Relaxed surfaces of As2S5 (Fdd2)

Miller indices refer to the conventional cell with roughly a = 11.0 Å, b = 22.9 Å, c = 6.5 Å. A slab's termination, or an adsorbate's site, needn't be the most stable one. Unless it was free, the lattice is the bulk crystal's, which may come from another functional.

A (111) slab (16 As and 40 S atoms), relaxed in r2SCAN+rVV10 with the first 12 atoms held:
56
Lattice="11.8206 0 0 1.6516 12.385 0 0 0 24.4098" pbc="T T F"
As 5.63 0.015 11.061
As 6.456 6.207 11.061
S 4.679 4.904 11.604
S 5.505 11.096 11.604
S 8.143 4.99 12.001
S 8.969 11.183 12.001
S 8.49 0.463 12.205
S 9.316 6.656 12.205
S 11.027 1.666 13.671
S 11.853 7.859 13.671
As 11.54 5.576 14.159
As 12.366 11.769 14.159
S 11.138 9.066 7.318
S 1.615 11.062 8.47
S 12.454 4.857 8.69
S 6.839 5.547 8.846
S 7.475 3.598 8.949
As 10.467 10.369 8.946
S 7.569 11.619 8.899
As 1.222 8.785 8.955
As 0.444 2.583 9.116
S 8.247 9.721 9.246
S 3.368 1.289 9.254
S 4.278 7.493 9.323
As 3.612 5.282 9.623
As 4.437 11.374 9.616
As 9.336 4.409 9.938
S 2.309 11.817 10.242
S 1.491 5.685 10.356
S 2.208 2.37 10.544
S 10.473 2.57 10.561
S 3.191 8.638 10.609
S 11.548 9.175 10.596
S 5.103 2.035 13.409
S 2.503 4.225 13.918
S 5.542 0.239 14.304
S 3.383 10.552 14.312
S 6.056 8.552 14.466
As 7.677 0.966 14.585
As 2.135 2.031 14.641
S 6.862 6.725 14.892
As 2.918 8.304 14.894
As 8.948 7.628 15.061
As 5.056 3.437 15.264
S 11.829 2.44 15.391
S 1.647 5.342 15.406
S 12.56 8.609 15.432
S 2.253 11.614 15.644
S 10.651 12.004 15.742
S 10.067 5.827 15.866
S 7.159 2.669 15.979
S 3.529 2.233 16.463
As 5.559 9.455 16.596
S 3.597 8.393 17.04
S 8.592 8.716 17.158
S 6.786 8.038 17.819

A (110) slab (12 As and 30 S atoms), relaxed in r2SCAN+rVV10 with the first 22 atoms held:
42
Lattice="6.2487 0 0 0 12.6188 0 0 0 30.7085" pbc="T T F"
S 0.911 3.206 11.691
S 4.678 0.81 11.828
As 1.556 7.218 11.865
S 2.473 9.285 12.176
S 5.597 1.014 13.645
As 4.681 3.082 13.956
S 1.554 9.489 13.993
S 4.035 7.093 14.13
S 3.116 5.556 15.121
As 3.118 11.957 15.173
S 6.22 3.99 15.354
S 4.657 10.299 15.354
As 3.118 8.642 15.535
S 3.116 2.424 15.587
S 4.035 0.887 16.578
S 1.554 11.109 16.715
As 4.681 4.898 16.753
S 5.597 6.966 17.064
S 2.473 11.314 18.532
As 1.556 0.763 18.843
S 4.678 7.17 18.881
S 0.911 4.774 19.018
S 2.217 2.294 8.499
As 1.4 5.401 8.944
S 3.047 3.952 9.353
S 2.518 7.152 9.835
As 0.383 1.781 9.958
S 5.797 9.756 10.209
S 1.429 12.468 10.405
S 6.229 4.75 10.726
S 5.635 8.086 11.35
As 6.189 11.428 11.726
As 6.189 9.17 18.982
S 5.635 12.513 19.358
S 6.229 3.23 19.983
S 1.429 8.131 20.304
S 5.797 10.843 20.5
As 0.383 6.199 20.751
S 2.518 0.828 20.873
S 3.047 4.028 21.356
As 1.4 2.579 21.765
S 2.217 5.686 22.209

A (111) slab (8 As and 20 S atoms), relaxed in r2SCAN+rVV10 with the first 11 atoms held:
28
Lattice="6.2473 0 0 -1.5625 11.7169 0 0 0 22.9438" pbc="T T F"
As 2.364 6.828 9.595
S 3.89 5.24 10.138
S 3.347 8.662 10.535
S 1.541 9.604 10.739
S 1.576 0.242 12.205
As 3.879 0.234 12.693
S -0.02 5.992 12.663
S 4.699 3.229 12.914
S 1.786 6.925 12.904
As 0.802 8.986 12.888
As 0.756 3.017 13.353
S 4.49 1.221 7.199
S 3.004 7.238 7.358
S 4.897 8.027 7.443
As 0.528 1.345 7.548
S 1.423 4.39 7.775
As 3.734 4.135 8.167
As 3.946 9.874 8.351
S 3.638 1.971 8.901
S -0.639 11.245 8.897
S 0.51 3.067 9.038
S 0.676 0.811 13.943
S 2.417 10.121 14.015
S 3.815 1.923 14.211
As -0.688 5.57 14.949
S -0.556 8.605 15.055
S 0.73 3.84 15.438
S 0.519 7.126 15.95

A (011) slab (16 As and 40 S atoms), relaxed in r2SCAN+rVV10 with the first 18 atoms held:
56
Lattice="10.8199 0 0 0 11.8206 0 0 0 25.8698" pbc="T T F"
S 2.974 1.544 11.095
S 5.141 7.454 11.095
As 6.284 0.545 11.49
As 1.831 6.456 11.49
S 7.233 3.405 12.271
S 0.882 9.316 12.271
S 2.705 4.679 12.599
S 5.41 10.59 12.599
S 5.678 2.233 12.903
S 2.436 8.143 12.903
S 9.938 0.032 12.966
S 8.997 5.942 12.966
As 8.989 2.891 13.753
As 9.946 8.801 13.753
S 8.383 0.718 14.108
S 10.551 6.629 14.108
As 7.241 5.63 14.503
As 0.874 11.54 14.503
S 9.477 8.163 6.237
S 10.136 1.71 6.704
As 9.716 4.821 7.14
As 8.061 6.626 7.317
S 8.58 2.845 7.388
S 10.545 9.095 7.693
As 8.959 10.646 8.161
As 0.656 1.202 8.524
S 9.32 5.986 9.017
S 5.984 10.119 9.064
S 1.844 4.182 9.221
S 7.811 9.268 9.573
S 0.273 3.021 9.814
S 10.055 11.783 9.777
S 4.516 0.839 9.964
S 3.592 6.764 9.956
As 3.572 3.698 10.735
As 4.505 9.621 10.752
S 1.722 2.573 14.919
S 6.271 8.543 15.529
S 8.126 3.867 15.627
S 10.769 9.774 15.631
S 3.953 5.509 15.675
S 7.912 7.374 15.841
S 0.321 1.421 15.879
S 4.736 11.17 16.265
As 3.628 2.366 16.371
As 1.92 5.165 16.752
S 3.215 0.309 17.213
S 2.933 8.374 17.222
S 5.224 5.675 17.255
As 5.18 7.943 17.483
As 6.638 11.539 17.599
S 6.325 1.913 18.025
S 2.628 3.473 18.087
S 2.2 6.854 18.339
S 6.159 8.581 19.164
S 5.755 0.467 19.457

A (001) slab (16 As and 40 S atoms), relaxed in r2SCAN+rVV10 with the first 21 atoms held:
56
Lattice="10.8199 0 0 -5.41 11.4002 0 0 0 26.3568" pbc="T T F"
S 5.678 3.421 10.984
S -0.269 7.979 10.984
S 5.41 0 11.606
S 9.938 1.315 11.627
As -1.831 4.28 11.629
As 7.241 7.12 11.629
S -4.528 10.085 11.627
S 8.383 2.279 12.546
S -2.974 9.121 12.546
As 0.874 1.42 13.191
S 1.823 4.385 13.189
S -2.705 5.7 13.168
S 3.587 7.015 13.189
As 4.536 9.98 13.191
S 0.269 3.421 14.108
S 5.141 7.979 14.108
S 0 0 14.73
S 4.528 1.315 14.751
As 3.579 4.28 14.754
As 1.831 7.12 14.754
S 0.882 10.085 14.751
S 1.937 3.924 6.224
S 3.473 7.476 6.224
As 1.068 0.683 6.853
As 4.342 10.717 6.853
S 0.351 2.881 6.963
S 5.059 8.52 6.963
As 3.553 4.207 7.894
As 1.857 7.194 7.894
S 4.597 1.271 8.451
S 0.813 10.13 8.451
S 0 0 8.674
S 3.044 2.402 9.151
S 2.366 8.998 9.151
S 2.705 5.7 9.368
As 6.298 1.428 10.076
S 7.229 4.389 10.069
S -1.819 7.011 10.069
As -0.888 9.972 10.076
S 3.027 2.288 15.704
S 2.383 9.113 15.704
S 7.362 4.272 16.311
S 2.705 5.7 16.302
S -1.952 7.128 16.311
As 6.441 1.285 16.378
As -1.032 10.115 16.378
S 5.902 3.273 17.327
S -0.492 8.127 17.327
S 8.87 1.203 17.364
S -3.46 10.198 17.364
S 5.41 0 17.915
As -1.702 4.368 17.852
As 7.112 7.032 17.852
S 8.65 2.411 18.938
S -3.24 8.99 18.938
S -2.705 5.7 19.392

A (331) slab (16 As and 40 S atoms), relaxed in r2SCAN+rVV10 with the first 32 atoms held:
56
Lattice="10.8222 0 0 2.7044 12.3256 0 0 0 28.8016" pbc="T T F"
As 2.263 6.893 11.309
S 8.771 7.712 11.574
As 8.549 3.654 11.717
S 9.04 1.429 11.866
S 7.198 6.484 12.027
S 3.36 8.769 12.008
As 5.844 0.415 12.075
S 6.316 3.47 12.441
As 7.674 9.538 12.396
S 3.611 0.037 12.718
S 9.444 10.847 12.947
S 12.609 9.323 13.194
S 6.335 1.892 13.745
S 9.445 4.387 13.669
As 7.675 5.705 14.198
S 3.361 6.525 14.463
As 3.139 2.467 14.606
S 3.63 0.242 14.755
S 1.787 5.297 14.916
S 8.772 7.581 14.897
As 3.138 11.553 14.964
S 0.905 2.283 15.33
As 2.264 8.35 15.285
S 11.727 11.175 15.607
S 4.034 9.659 15.836
S 7.198 8.136 16.083
S 0.925 0.705 16.634
S 4.034 3.2 16.558
As 2.265 4.518 17.087
S 8.773 5.337 17.352
As 8.551 1.279 17.496
S 11.746 11.38 17.644
S 3.112 1.956 7.764
As 3.053 5.098 8.476
As 0.989 1.59 8.737
S 12.843 9.63 8.955
S 4.062 3.187 9.081
S 11.781 4.649 9.464
S 4.266 11.929 9.62
S 11.725 8.158 9.794
S 8.997 0.731 9.906
S 4.072 6.328 10.079
S 1.263 2.944 10.542
As 13.114 11.266 10.548
As 8.895 9.823 16.822
S 6.273 0.855 16.921
S 3.523 6.223 17.828
S 1.934 7.449 17.932
S 7.214 4.155 17.953
S 8.219 11.656 18.022
S 9.556 8.629 18.605
As 7.991 7.023 18.685
S 8.489 1.317 19.737
As 7.77 3.422 20.146
S 9.752 4.433 20.273
S 8.956 6.257 20.729
